Relaxed point defects in InP (F-43m)

Each is one defect in a periodic cell, named by the atoms that it adds and removes. Nearby atoms may have rearranged, and its site needn't be the most stable one. Unless it was free, the lattice is the bulk crystal's, which may come from another functional.

One P vacancy (In27P26, charge -3), relaxed in r2SCAN+rVV10:
53
Lattice="-8.8288 0 8.8288 0 8.8288 8.8288 -8.8288 8.8288 0" pbc="T T T"
In -6.41 9.05 2.694
In -11.656 8.842 2.913
P -10.169 10.377 4.319
P -4.399 4.416 4.395
P -7.413 7.316 4.419
In -5.88 5.922 5.85
In -14.675 8.809 5.895
In -8.865 8.811 5.865
In -11.778 11.75 5.879
P -7.395 4.47 7.291
P -4.392 7.367 7.334
P -10.363 7.384 7.376
P -7.364 10.29 7.351
P -13.375 10.374 7.448
P -10.316 13.239 7.361
In -11.603 2.901 8.845
In -14.651 5.872 8.817
In -8.864 5.889 8.812
In -11.882 8.838 8.846
In -5.87 8.827 8.816
In -8.841 11.764 8.83
In -11.794 14.718 8.868
In -6.485 2.807 9.039
In -17.131 9.032 9.047
P -13.381 13.172 10.211
P -10.212 16.234 10.22
P -7.353 7.357 10.297
P -10.337 10.294 10.301
P -4.374 10.293 10.29
P -7.356 13.234 10.294
P -10.156 4.347 10.386
P -13.333 7.408 10.367
In -17.075 11.652 11.563
In -11.757 5.893 11.707
In -11.927 11.734 11.75
In -8.842 8.826 11.771
In -5.874 11.764 11.758
In -14.671 14.721 11.78
In -8.891 14.701 11.772
P -10.327 7.368 13.248
P -13.386 10.185 13.158
P -7.344 10.285 13.238
P -10.368 13.17 13.202
P -13.167 16.215 13.217
P -16.133 13.303 13.308
In -8.845 5.917 14.726
In -11.771 8.955 14.708
In -14.665 11.756 14.701
In -8.866 11.755 14.723
In -11.769 14.683 14.712
P -13.162 13.169 16.228
P -16.129 16.132 16.157
P -10.146 10.179 16.261

One P vacancy (In27P26, charge +1), loosely relaxed in r2SCAN+rVV10:
53
Lattice="-8.8288 0 8.8288 0 8.8288 8.8288 -8.8288 8.8288 0" pbc="T T T"
In -2.947 0.034 2.944
In -2.899 5.848 2.963
In -5.637 8.608 3.181
P -10.231 10.332 4.331
P -4.41 4.397 4.409
P -7.373 7.323 4.444
In -5.876 0.035 5.876
In -8.813 2.99 5.852
In -5.853 5.845 5.928
In -11.778 5.919 5.871
In -0.022 5.865 5.851
In -8.84 8.867 5.876
In -11.768 11.769 5.884
In -5.916 11.805 5.891
P -10.312 7.389 7.333
P -7.367 4.4 7.391
P -4.411 7.369 7.357
P -13.318 10.332 7.424
P -7.35 10.301 7.351
P -10.294 13.23 7.356
In -0.141 8.742 8.681
In -11.803 2.988 8.834
In -8.847 5.924 8.802
In -2.968 5.864 8.802
In -5.894 8.837 8.832
In -11.768 8.868 8.807
In -8.826 11.763 8.822
In -5.906 14.7 8.828
In -14.93 11.681 9.013
P -10.265 4.4 10.28
P -13.208 7.325 10.268
P -7.36 7.361 10.291
P -10.297 10.302 10.3
P -4.416 10.307 10.286
P -13.29 13.222 10.293
P -7.355 13.227 10.295
P -10.309 16.182 10.314
In -17.478 11.689 11.556
In -11.757 11.806 11.738
In -8.816 14.701 11.749
In -5.878 5.913 11.773
In -8.818 8.839 11.757
In -5.885 11.765 11.765
P -10.296 7.369 13.236
P -7.364 10.308 13.236
P -16.189 13.224 13.189
P -10.309 13.27 13.23
P -13.242 16.216 13.238
P -13.209 10.353 13.271
In -11.752 8.827 14.726
P -10.316 10.372 16.163
P -13.251 13.27 16.166
P -16.169 16.182 16.168

One P vacancy (In27P26, charge -1), relaxed in r2SCAN+rVV10:
53
Lattice="-8.8288 0 8.8288 0 8.8288 8.8288 -8.8288 8.8288 0" pbc="T T T"
In -8.842 5.982 2.894
In -6.223 9.232 3.032
In -8.446 11.408 3.018
P -4.407 4.411 4.387
P -7.375 7.371 4.447
P -10.279 10.243 4.445
In -2.941 2.955 5.873
In -5.877 5.894 5.867
In -2.943 8.817 5.879
In -8.868 8.759 5.973
P -7.39 4.402 7.292
P -13.259 10.25 7.315
P -4.41 7.343 7.364
P -7.358 10.294 7.372
P -10.302 13.237 7.366
P -10.341 7.297 7.457
In -8.497 0.415 8.733
In -6.255 2.608 8.732
In -5.883 8.824 8.838
In -8.826 11.774 8.846
In -11.676 2.96 8.867
In -8.837 5.789 8.875
In -14.702 5.981 8.869
In -11.843 8.813 8.879
In -11.768 14.718 8.857
P -13.408 13.073 10.146
P -10.151 16.343 10.154
P -7.356 7.323 10.295
P -10.325 10.299 10.3
P -4.387 10.3 10.289
P -7.357 13.276 10.295
P -13.391 7.514 10.435
P -10.124 4.238 10.452
In -11.771 5.89 11.722
In -11.862 11.787 11.727
In -5.889 11.774 11.741
In -14.706 14.623 11.716
In -11.702 17.64 11.71
In -8.829 8.827 11.75
P -10.347 13.291 13.135
P -13.198 16.126 13.138
P -10.302 7.343 13.223
P -7.352 10.295 13.219
P -13.231 10.325 13.307
P -16.148 13.222 13.29
In -8.888 11.819 14.613
In -14.671 17.592 14.617
In -8.836 5.893 14.713
In -11.77 14.713 14.713
In -14.651 11.816 14.804
P -10.309 10.327 16.111
P -16.167 16.207 16.149
P -13.195 13.289 16.287

One P vacancy (In27P26, charge -2, atomic moments summing to 0.5 μB), loosely relaxed in r2SCAN+rVV10:
53
Lattice="-8.8288 0 8.8288 0 8.8288 8.8288 -8.8288 8.8288 0" pbc="T T T"
In -6.296 8.873 2.578
In -11.691 8.849 2.935
P -10.149 10.407 4.261
P -4.41 4.406 4.407
P -7.393 7.31 4.397
In -8.84 8.846 5.811
In -5.883 5.911 5.867
In -14.703 8.846 5.944
In -11.773 11.755 5.877
In -8.847 2.889 5.967
P -7.384 4.462 7.346
P -10.351 7.424 7.314
P -4.399 7.373 7.335
P -7.359 10.291 7.332
P -10.301 13.23 7.351
P -13.395 10.408 7.496
In -11.662 2.886 8.813
In -2.941 5.904 8.819
In -8.876 5.95 8.781
In -11.854 8.849 8.822
In -5.878 8.833 8.815
In -8.829 11.758 8.824
In -6.286 2.998 9.161
In -17.243 8.863 9.183
P -10.274 4.441 10.291
P -13.273 7.332 10.285
P -7.354 7.365 10.296
P -10.322 10.291 10.295
P -4.389 10.291 10.294
P -7.356 13.224 10.296
P -13.264 13.264 10.302
P -10.27 16.156 10.306
In -8.437 2.999 11.422
In -11.777 5.908 11.76
In -8.835 8.834 11.772
In -11.871 11.715 11.781
In -5.882 11.76 11.765
In -8.885 14.645 11.813
In -14.663 14.778 11.807
P -13.397 10.148 13.092
P -16.151 13.285 13.243
P -10.316 7.372 13.251
P -7.352 10.292 13.256
P -10.34 13.135 13.27
P -13.188 16.251 13.277
In -14.689 11.718 14.63
In -8.835 5.907 14.713
In -11.769 8.941 14.71
In -11.77 14.682 14.71
P -13.194 13.136 16.156
P -16.145 16.134 16.19
P -10.135 10.141 16.334
In -14.653 14.645 17.611

One P vacancy (In27P26, charge -4, atomic moments summing to 0.5 μB), relaxed in r2SCAN+rVV10:
53
Lattice="-8.8288 0 8.8288 0 8.8288 8.8288 -8.8288 8.8288 0" pbc="T T T"
In -5.876 2.957 2.938
In -11.709 8.81 2.944
P -4.405 4.447 4.4
P -7.359 7.387 4.371
P -10.248 10.341 4.367
In -8.834 2.93 5.949
In -2.952 2.94 5.876
In -5.926 5.933 5.859
In -14.686 8.799 5.907
In -8.857 8.801 5.851
P -4.395 7.381 7.325
P -7.37 10.297 7.343
P -7.304 4.398 7.366
P -10.309 7.333 7.371
P -13.3 10.339 7.394
P -10.316 13.267 7.352
In -11.638 2.915 8.837
In -8.826 5.826 8.821
In -14.665 5.91 8.801
In -11.836 8.809 8.814
In -5.873 8.834 8.811
In -8.841 11.787 8.818
In -2.968 5.909 8.873
In -15.152 11.504 9.121
In -17.209 9.119 9.164
P -13.333 13.187 10.222
P -10.253 16.227 10.248
P -13.303 7.411 10.342
P -7.354 7.354 10.295
P -10.324 10.298 10.285
P -4.388 10.296 10.302
P -7.356 13.255 10.293
P -10.196 4.348 10.383
In -15.172 9.158 11.405
In -17.217 11.513 11.492
In -11.757 5.912 11.694
In -8.844 8.833 11.772
In -11.887 11.753 11.761
In -14.706 14.67 11.772
In -8.873 14.739 11.788
P -13.366 10.202 13.137
P -7.341 10.292 13.244
P -16.215 13.24 13.238
P -10.317 13.173 13.227
P -13.218 16.164 13.23
P -10.327 7.38 13.254
In -8.807 5.927 14.716
In -11.772 8.984 14.707
In -14.692 11.764 14.652
In -11.764 14.671 14.714
P -13.204 13.174 16.206
P -16.181 16.196 16.199
P -10.165 10.189 16.283

One In vacancy (In26P27, charge -3), loosely relaxed in r2SCAN+rVV10:
53
Lattice="-8.8288 0 8.8288 0 8.8288 8.8288 -8.8288 8.8288 0" pbc="T T T"
P -4.421 4.443 4.41
P -7.374 7.369 4.368
P -10.323 10.311 4.388
In -2.936 2.971 5.891
In -5.902 5.94 5.88
In -8.842 8.838 5.851
P -7.347 4.41 7.343
P -13.265 10.311 7.337
P -10.307 7.349 7.351
P -4.386 7.361 7.363
P -7.361 10.294 7.356
P -10.299 13.285 7.361
In -8.831 5.865 8.828
In -11.803 8.837 8.818
In -5.862 8.834 8.836
In -8.834 11.801 8.826
In -14.814 11.689 8.892
In -11.726 14.779 8.929
P -16.43 10.126 10.053
P -10.196 16.335 10.17
P -10.316 4.41 10.313
P -7.352 7.347 10.31
P -13.285 7.367 10.288
P -10.301 10.293 10.301
P -4.401 10.31 10.319
P -13.259 13.202 10.281
P -7.37 13.29 10.289
In -14.834 8.95 11.651
In -17.593 11.689 11.671
In -8.944 14.788 11.704
In -11.729 17.573 11.717
In -11.774 5.94 11.764
In -8.824 8.835 11.803
In -11.796 11.767 11.803
In -5.908 11.801 11.755
In -14.706 14.675 11.784
P -13.241 10.235 13.249
P -16.211 13.205 13.232
P -13.242 16.171 13.246
P -10.295 7.363 13.281
P -7.34 10.309 13.265
P -10.27 13.203 13.263
In -14.688 11.769 14.692
In -11.781 14.672 14.705
In -11.653 8.941 14.841
In -8.9 11.675 14.824
In -17.557 14.783 14.772
In -14.767 17.573 14.764
P -13.225 13.202 16.216
P -16.31 16.336 16.302
P -10.044 10.096 16.452
In -14.777 14.785 17.547
In -11.669 11.676 17.592

One In vacancy (In26P27, charge -2, atomic moments summing to 0.5 μB), relaxed in r2SCAN+rVV10:
53
Lattice="-8.8288 0 8.8288 0 8.8288 8.8288 -8.8288 8.8288 0" pbc="T T T"
In -5.898 2.97 2.935
P -4.421 4.439 4.41
P -7.359 7.375 4.379
P -10.301 10.323 4.396
In -2.945 2.968 5.884
In -5.902 5.929 5.883
In -8.837 8.834 5.86
P -7.35 4.404 7.346
P -4.394 7.371 7.346
P -10.303 7.354 7.356
P -13.26 10.323 7.36
P -7.357 10.297 7.353
P -10.303 13.265 7.356
In -8.832 5.863 8.828
In -11.797 8.834 8.824
In -5.869 8.831 8.829
In -8.834 11.788 8.825
In -14.824 11.699 8.904
In -11.76 14.754 8.874
P -16.429 10.106 10.057
P -10.248 16.253 10.228
P -10.312 4.405 10.31
P -13.276 7.375 10.304
P -7.358 7.352 10.303
P -10.305 10.297 10.303
P -4.406 10.323 10.295
P -13.262 13.211 10.291
P -7.366 13.269 10.295
In -2.911 8.827 11.73
In -14.827 8.958 11.66
In -17.582 11.699 11.662
In -8.893 14.758 11.745
In -11.773 5.93 11.762
In -8.83 8.833 11.794
In -11.797 11.769 11.802
In -14.711 14.696 11.777
P -13.241 10.245 13.248
P -16.198 13.211 13.226
P -13.242 16.188 13.246
P -10.31 7.371 13.27
P -7.364 10.323 13.258
P -10.283 13.208 13.268
In -14.688 11.77 14.692
In -11.777 14.691 14.711
In -17.609 14.755 14.732
In -5.928 8.827 14.751
In -11.66 8.951 14.831
In -8.911 11.685 14.833
P -13.22 13.209 16.205
P -16.256 16.253 16.246
P -10.045 10.077 16.448
In -11.658 11.686 17.582
In -14.74 14.756 17.601

One interstitial P atom (In27P28, charge +1), loosely relaxed in r2SCAN+rVV10:
55
Lattice="-8.8288 0 8.8288 0 8.8288 8.8288 -8.8288 8.8288 0" pbc="T T T"
In -2.92 2.918 0.03
In -5.872 2.973 2.929
In -2.991 5.878 2.923
In -5.896 8.83 2.947
In -8.816 5.893 2.956
P -4.41 4.402 4.435
P -7.348 7.352 4.427
P -10.294 10.302 4.41
In -8.851 2.974 5.905
In -5.883 5.887 5.893
In -8.827 8.831 5.88
In -2.981 8.841 5.91
In -11.765 11.769 5.879
In -5.845 11.758 5.93
In -5.804 0.298 5.98
In -0.319 5.812 5.982
P -10.308 7.362 7.337
P -7.343 4.404 7.364
P -4.4 7.327 7.376
P -7.353 10.288 7.35
P -13.113 10.341 7.495
P -10.334 13.103 7.498
In -5.899 2.943 8.841
In -8.855 5.876 8.784
In -5.865 8.841 8.796
In -0.01 8.829 8.821
In -11.754 14.716 8.849
In -5.866 14.686 8.829
In -11.674 8.795 8.928
In -8.777 11.67 8.932
P -7.339 7.328 10.217
P -10.305 4.435 10.301
P -13.265 7.362 10.296
P -16.196 10.302 10.311
P -4.424 10.292 10.305
P -13.106 13.104 10.269
P -7.356 13.251 10.309
P -10.289 16.188 10.316
P -10.161 10.163 10.448
In -5.788 5.814 11.459
In -8.83 2.993 11.776
In -2.956 8.828 11.77
In -11.672 11.674 11.829
In -8.651 8.646 11.948
P -13.254 10.287 13.249
P -10.293 13.255 13.247
P -10.385 7.334 13.262
P -7.343 10.369 13.266
P -16.092 13.333 13.344
P -13.348 16.098 13.313
P -15.463 15.427 13.97
In -11.774 14.685 14.737
P -16.128 16.097 16.088
P -10.302 10.292 16.183
P -13.212 13.215 16.221

One interstitial P atom (In27P28, charge +3), loosely relaxed in r2SCAN+rVV10:
55
Lattice="-8.8288 0 8.8288 0 8.8288 8.8288 -8.8288 8.8288 0" pbc="T T T"
In -0.046 0.037 0.051
In -2.843 0.008 2.833
In -5.863 2.951 2.949
In -8.754 5.864 2.927
In -2.943 5.888 2.947
In -5.884 8.744 2.928
P -4.398 4.412 4.402
P -7.351 7.33 4.43
P -10.277 10.3 4.404
In -8.82 8.811 5.849
In -8.743 2.889 5.88
In -2.945 2.949 5.86
In -5.869 5.864 5.874
In -2.916 8.741 5.889
In -11.335 5.989 5.955
In -5.996 11.334 5.989
P -7.336 4.397 7.343
P -13.215 10.262 7.297
P -10.274 13.217 7.308
P -4.418 7.327 7.355
P -10.229 7.496 7.507
P -7.511 10.206 7.514
In -5.875 2.886 8.745
In -8.792 5.848 8.794
In -2.912 5.862 8.755
In -5.848 8.806 8.812
In -11.813 8.931 8.922
In -8.918 11.825 8.921
P -7.502 7.496 10.233
P -13.232 13.205 10.198
P -10.287 4.436 10.28
P -13.223 7.322 10.279
P -16.123 10.267 10.291
P -4.413 10.302 10.273
P -7.309 13.221 10.282
P -10.279 16.104 10.288
P -10.401 10.41 10.406
In -5.951 5.983 11.331
In -8.796 2.887 11.677
In -8.92 8.932 11.817
In -11.905 11.881 11.908
P -10.269 7.317 13.228
P -7.294 10.262 13.221
P -10.201 13.206 13.244
P -13.243 10.186 13.254
P -13.303 15.948 13.314
P -15.963 13.32 13.385
P -13.759 13.736 13.765
In -14.73 17.61 14.734
In -17.636 14.763 14.763
P -13.394 13.337 15.968
P -10.284 10.269 16.131
P -16.232 16.241 16.231
In -11.693 11.721 17.612
In -14.771 14.777 17.65

One interstitial P atom (In27P28, charge -1), loosely relaxed in r2SCAN+rVV10:
55
Lattice="-8.8288 0 8.8288 0 8.8288 8.8288 -8.8288 8.8288 0" pbc="T T T"
In -8.824 11.711 2.932
P -4.391 4.376 4.39
P -7.335 7.338 4.355
P -10.312 10.219 4.358
In -5.815 0.233 5.837
In -8.83 3.053 5.826
In -5.844 5.904 5.838
In -8.82 8.801 5.846
In -11.756 11.703 5.835
In -0.038 5.861 5.853
In -5.874 11.755 5.88
P -7.332 4.455 7.332
P -10.301 7.333 7.334
P -4.363 7.338 7.333
P -7.333 10.236 7.335
P -10.319 13.127 7.293
P -13.208 10.362 7.404
P -8.174 15.686 8.174
In -8.845 0.243 8.82
In -5.838 3.053 8.837
In -14.632 5.861 8.815
In -8.824 5.898 8.83
In -11.747 8.823 8.808
In -5.845 8.804 8.822
In -2.91 11.705 8.84
In -8.789 11.755 8.792
In -11.69 14.686 8.779
P -10.241 16.173 10.233
P -10.272 4.376 10.287
P -13.21 7.344 10.283
P -7.329 7.335 10.309
P -4.349 10.217 10.315
P -10.268 10.288 10.281
P -16.111 10.362 10.282
P -7.266 13.142 10.286
P -13.198 13.299 10.318
In -14.694 8.826 11.733
In -5.836 11.709 11.743
In -11.748 11.767 11.742
In -8.765 14.688 11.658
In -11.739 17.484 11.746
In -11.749 5.849 11.75
In -8.798 8.822 11.761
In -14.731 14.69 11.838
P -10.285 7.347 13.215
P -13.224 10.294 13.213
P -7.383 10.358 13.217
P -16.223 13.147 13.22
P -10.299 13.295 13.173
P -13.241 16.171 13.252
In -11.747 8.829 14.684
In -11.807 14.681 14.714
P -15.314 15.678 15.314
P -10.289 10.369 16.092
P -13.171 13.124 16.209

One interstitial P atom (In27P28, charge -3), loosely relaxed in r2SCAN+rVV10:
55
Lattice="-8.8288 0 8.8288 0 8.8288 8.8288 -8.8288 8.8288 0" pbc="T T T"
In -5.901 8.79 2.904
In -8.871 11.739 2.992
P -10.346 10.171 4.322
P -4.365 4.39 4.371
P -7.362 7.275 4.354
In -8.842 8.779 5.825
In -11.663 11.746 5.806
In -5.854 5.865 5.85
In -2.902 8.786 5.902
In -5.881 11.733 5.881
In -6.366 0.633 6.379
P -7.338 4.407 7.333
P -10.32 7.277 7.301
P -7.333 10.187 7.334
P -10.217 13.174 7.257
P -4.354 7.27 7.36
P -13.11 10.431 7.374
In -8.277 0.633 8.303
P -8.454 15.852 8.452
In -8.824 5.872 8.81
In -11.768 8.8 8.763
In -5.828 8.774 8.839
In -8.78 11.738 8.787
In -11.663 14.599 8.813
In -2.992 11.725 8.859
In -14.633 11.843 8.863
P -10.067 16.08 10.076
P -13.259 7.339 10.234
P -7.246 13.156 10.241
P -10.303 4.386 10.292
P -7.309 7.272 10.31
P -10.257 10.23 10.259
P -4.319 10.16 10.347
P -13.161 13.236 10.333
P -16.113 10.427 10.391
In -11.752 5.909 11.741
In -11.75 11.667 11.749
In -5.793 11.724 11.683
In -8.811 14.587 11.67
In -11.741 17.245 11.75
In -8.769 8.79 11.76
In -14.689 14.594 11.828
P -7.373 10.407 13.115
P -13.235 10.223 13.241
P -10.331 13.226 13.169
P -10.24 7.334 13.254
P -16.24 13.165 13.269
P -13.421 16.082 13.412
In -8.862 11.823 14.633
In -11.835 14.595 14.679
In -17.477 14.878 14.834
P -15.032 15.855 15.038
P -10.374 10.402 16.126
P -13.262 13.159 16.241
In -14.842 14.861 17.488

One interstitial P atom (In27P28, charge +2, atomic moments summing to 0.5 μB), relaxed in r2SCAN+rVV10:
55
Lattice="-8.8288 0 8.8288 0 8.8288 8.8288 -8.8288 8.8288 0" pbc="T T T"
In -0.03 0.039 0.016
In -2.908 2.896 0.041
In -2.929 0.035 2.922
In -5.872 2.974 2.934
In -2.997 5.862 2.927
In -8.803 5.886 2.97
In -5.88 8.814 2.963
P -4.409 4.393 4.44
P -7.339 7.346 4.436
P -10.28 10.298 4.437
In -8.846 2.978 5.902
In -5.877 5.877 5.897
In -8.81 8.815 5.895
In -2.985 8.83 5.907
In -11.765 11.772 5.884
In -5.835 11.763 5.945
In -5.79 0.352 5.991
In -0.359 5.794 5.999
P -10.306 7.355 7.342
P -7.338 4.396 7.365
P -4.399 7.32 7.376
P -7.349 10.29 7.354
P -13.094 10.342 7.512
P -10.34 13.09 7.517
In -5.894 2.945 8.839
In -8.85 5.862 8.78
In -5.866 8.828 8.795
In -11.755 14.722 8.849
In -5.854 14.678 8.825
In -11.668 8.778 8.934
In -8.764 11.672 8.937
P -7.348 7.324 10.227
P -10.304 4.431 10.302
P -13.261 7.354 10.296
P -16.168 10.298 10.323
P -4.435 10.284 10.309
P -13.09 13.09 10.265
P -7.351 13.256 10.308
P -10.279 16.174 10.324
P -10.175 10.179 10.432
In -5.773 5.793 11.424
In -8.851 2.97 11.754
In -11.67 11.672 11.842
In -8.692 8.675 11.909
P -10.38 7.33 13.253
P -13.256 10.293 13.255
P -7.353 10.358 13.254
P -10.298 13.259 13.251
P -16.089 13.366 13.349
P -13.377 16.1 13.305
P -15.561 15.543 13.875
In -11.779 14.682 14.748
P -16.13 16.096 16.056
P -10.299 10.286 16.168
P -13.195 13.201 16.236

One interstitial P atom (In27P28, charge -2, atomic moments summing to 0.5 μB), loosely relaxed in r2SCAN+rVV10:
55
Lattice="-8.8288 0 8.8288 0 8.8288 8.8288 -8.8288 8.8288 0" pbc="T T T"
In -8.865 11.719 2.963
P -10.346 10.175 4.317
P -4.378 4.385 4.378
P -7.355 7.301 4.355
In -5.847 5.888 5.845
In -8.839 8.797 5.83
In -11.701 11.721 5.798
In -5.877 11.731 5.883
In -6.292 0.541 6.291
P -7.333 4.428 7.332
P -10.314 7.299 7.31
P -7.33 10.199 7.336
P -10.253 13.141 7.264
P -4.355 7.298 7.357
P -13.153 10.425 7.408
In -8.364 0.539 8.379
P -8.411 15.77 8.412
In -8.821 5.889 8.816
In -11.77 8.795 8.783
In -5.828 8.794 8.843
In -8.786 11.729 8.789
In -11.661 14.629 8.792
In -2.957 11.712 8.87
In -14.614 11.914 8.873
P -10.052 16.108 10.053
P -13.248 7.325 10.246
P -10.285 4.386 10.288
P -7.313 7.297 10.315
P -10.267 10.239 10.267
P -16.074 10.43 10.343
P -7.257 13.137 10.255
P -4.311 10.167 10.354
P -13.146 13.287 10.351
In -11.751 5.88 11.742
In -14.71 8.793 11.729
In -11.751 11.685 11.749
In -5.797 11.712 11.704
In -8.788 14.625 11.661
In -8.79 8.791 11.767
In -14.708 14.627 11.833
In -11.741 17.246 11.755
P -10.346 13.28 13.145
P -10.251 7.321 13.246
P -13.228 10.238 13.235
P -7.414 10.42 13.152
P -16.233 13.141 13.247
P -13.442 16.107 13.441
In -8.877 11.903 14.621
In -11.728 8.79 14.713
In -11.83 14.626 14.699
In -17.539 14.801 14.789
P -15.087 15.772 15.077
P -10.337 10.414 16.089
P -13.23 13.136 16.236
In -14.785 14.798 17.528

One interstitial In atom (In28P27, charge +3), relaxed in r2SCAN+rVV10:
55
Lattice="-8.8288 0 8.8288 0 8.8288 8.8288 -8.8288 8.8288 0" pbc="T T T"
In -0.053 0.055 0.056
In -2.852 2.846 0.062
In -5.865 5.878 0.198
In -2.859 0.053 2.86
In -0.059 2.848 2.852
In -5.866 2.944 2.952
In -8.798 5.882 2.95
In -2.952 5.854 2.956
In -5.88 8.793 2.956
P -4.405 4.392 4.414
P -7.335 7.329 4.415
P -10.286 10.277 4.436
In -5.877 0.194 5.878
In -2.944 2.942 5.872
In -8.801 2.951 5.88
In -11.55 5.89 5.883
In -5.872 5.866 5.878
In -0.197 5.878 5.867
In -8.795 8.797 5.867
In -2.953 8.793 5.883
In -5.877 11.548 5.874
P -7.34 4.397 7.344
P -4.406 7.329 7.342
P -10.253 7.385 7.394
P -13.195 10.313 7.386
P -7.378 10.255 7.383
P -10.317 13.199 7.377
In -5.877 2.951 8.803
In -8.796 5.862 8.796
In -2.944 5.882 8.805
In -11.746 8.839 8.841
In -5.866 8.795 8.794
In -8.821 11.765 8.825
P -10.286 4.43 10.289
P -13.187 7.374 10.328
P -7.394 7.387 10.255
P -16.135 10.275 10.288
P -10.291 10.312 10.292
P -4.435 10.275 10.29
P -13.206 13.206 10.265
P -7.369 13.198 10.325
P -10.281 16.141 10.289
In -5.884 5.893 11.551
In -8.842 8.842 11.746
In -11.758 11.768 11.759
P -10.324 7.377 13.191
P -13.197 10.254 13.201
P -7.384 10.314 13.198
P -16.184 13.215 13.223
P -10.26 13.204 13.208
P -13.231 16.176 13.235
In -14.698 14.686 14.7
P -10.284 10.274 16.14
P -13.218 13.213 16.187
P -16.168 16.16 16.174

P in place of one In atom (In26P28, charge +2), relaxed in r2SCAN+rVV10:
54
Lattice="-8.8288 0 8.8288 0 8.8288 8.8288 -8.8288 8.8288 0" pbc="T T T"
P 0 0.001 0.001
In -2.935 2.941 0.063
In -5.89 5.894 0.058
In -2.932 0.068 2.933
In -0.063 2.941 2.935
In -5.879 2.95 2.948
In -8.774 5.893 2.94
In -5.889 8.777 2.941
In -2.951 5.88 2.952
P -4.411 4.405 4.416
P -7.357 7.358 4.436
P -10.288 10.291 4.439
In -5.897 0.068 5.896
In -8.767 2.941 5.892
In -2.946 2.95 5.882
In -11.772 5.903 5.888
In -5.875 5.879 5.877
In -0.056 5.895 5.889
In -8.824 8.827 5.911
In -2.941 8.777 5.888
In -5.897 11.775 5.895
P -7.363 4.434 7.363
P -10.3 7.356 7.357
P -4.432 7.361 7.359
P -13.219 10.291 7.368
P -7.356 10.298 7.359
P -10.29 13.221 7.365
In -5.895 2.939 8.765
In -8.828 5.916 8.828
In -2.938 5.894 8.771
In -11.747 8.827 8.833
In -5.91 8.828 8.825
In -8.828 11.749 8.83
P -16.348 10.135 10.138
P -10.139 16.343 10.14
P -10.293 4.435 10.295
P -13.223 7.36 10.301
P -7.356 7.356 10.301
P -10.3 10.298 10.302
P -4.435 10.291 10.291
P -13.245 13.244 10.301
P -7.363 13.22 10.297
In -8.831 8.828 11.746
In -5.886 5.903 11.77
In -11.764 11.775 11.759
P -10.298 7.36 13.224
P -13.243 10.312 13.243
P -7.366 10.293 13.221
P -16.183 13.245 13.243
P -10.304 13.244 13.245
P -13.243 16.2 13.244
P -13.243 13.245 16.185
P -10.136 10.135 16.352
P -16.346 16.343 16.35

P in place of one In atom (In26P28, charge +1, atomic moments summing to 0.5 μB), loosely relaxed in r2SCAN+rVV10:
54
Lattice="-8.8288 0 8.8288 0 8.8288 8.8288 -8.8288 8.8288 0" pbc="T T T"
In -2.918 2.919 0.062
In -0.052 2.926 2.926
In -5.896 2.982 2.934
In -8.837 5.912 2.933
In -2.952 5.899 2.949
In -5.912 8.792 2.916
In -2.971 0.023 2.965
P -4.415 4.424 4.415
P -7.374 7.361 4.422
P -10.311 10.299 4.432
In -5.862 0.024 5.86
In -8.769 2.92 5.91
In -2.936 2.978 5.891
In -11.765 5.879 5.894
In -5.882 5.9 5.875
In -8.833 8.841 5.898
In -2.911 8.781 5.917
In -5.883 11.767 5.887
P -13.224 10.301 7.346
P -7.357 4.438 7.36
P -10.302 7.36 7.355
P -4.428 7.359 7.372
P -7.36 10.305 7.36
P -10.288 13.263 7.369
In -5.903 2.927 8.774
In -14.722 5.911 8.825
In -8.83 5.915 8.828
In -2.942 5.906 8.829
In -11.758 8.842 8.824
In -5.902 8.841 8.832
In -8.83 11.774 8.828
P -8.815 17.617 8.842
P -16.346 10.168 10.136
P -10.253 16.329 10.236
P -10.295 4.438 10.301
P -13.233 7.362 10.286
P -7.355 7.358 10.304
P -10.297 10.304 10.298
P -4.436 10.301 10.312
P -13.256 13.22 10.299
P -7.372 13.265 10.287
In -5.893 5.881 11.763
In -8.825 8.841 11.757
In -11.772 11.767 11.772
P -10.284 7.359 13.232
P -13.237 10.279 13.249
P -7.346 10.301 13.224
P -16.185 13.22 13.231
P -13.243 16.156 13.245
P -10.295 13.217 13.261
In -8.826 5.906 14.717
P -13.225 13.217 16.195
P -16.246 16.329 16.238
P -10.121 10.142 16.368

In in place of one P atom (In28P26, charge -2), loosely relaxed in r2SCAN+rVV10:
54
Lattice="-8.8288 0 8.8288 0 8.8288 8.8288 -8.8288 8.8288 0" pbc="T T T"
In -5.88 2.954 2.945
In -5.891 8.804 2.929
In -0.083 2.989 3.032
In -8.842 5.895 2.959
In -11.765 8.815 2.951
P -4.412 4.434 4.413
P -7.358 7.339 4.43
P -10.354 10.285 4.471
In -8.817 2.937 5.927
In -2.943 2.964 5.882
In -5.901 5.915 5.87
In -14.705 8.818 5.895
In -8.835 8.814 5.878
P -7.323 4.449 7.322
P -4.404 7.367 7.341
P -13.182 10.288 7.302
P -10.285 7.325 7.368
P -7.36 10.297 7.352
P -10.299 13.257 7.355
In -5.785 2.994 8.749
In -11.731 2.938 8.834
In -8.814 5.844 8.839
In -14.695 5.895 8.811
In -2.933 5.915 8.829
In -11.774 8.814 8.817
In -5.879 8.828 8.822
In -8.83 11.782 8.825
In -8.832 17.613 8.827
P -10.336 4.451 10.327
P -13.219 7.335 10.295
P -7.353 7.35 10.302
P -10.302 10.297 10.295
P -4.408 10.295 10.306
In -16.194 10.409 10.286
P -13.192 13.288 10.281
P -7.354 13.251 10.3
P -10.325 16.156 10.305
In -11.781 5.915 11.757
In -8.833 8.828 11.777
In -11.8 11.772 11.771
In -14.718 14.681 11.766
P -13.241 10.278 13.24
P -7.348 10.295 13.248
P -13.247 16.16 13.24
P -10.311 7.367 13.254
P -10.291 13.21 13.251
P -16.206 13.281 13.283
In -8.819 5.911 14.721
In -11.776 8.887 14.709
In -14.715 11.771 14.679
In -11.767 14.696 14.716
P -10.302 10.27 16.182
P -13.235 13.209 16.188
P -16.18 16.158 16.161
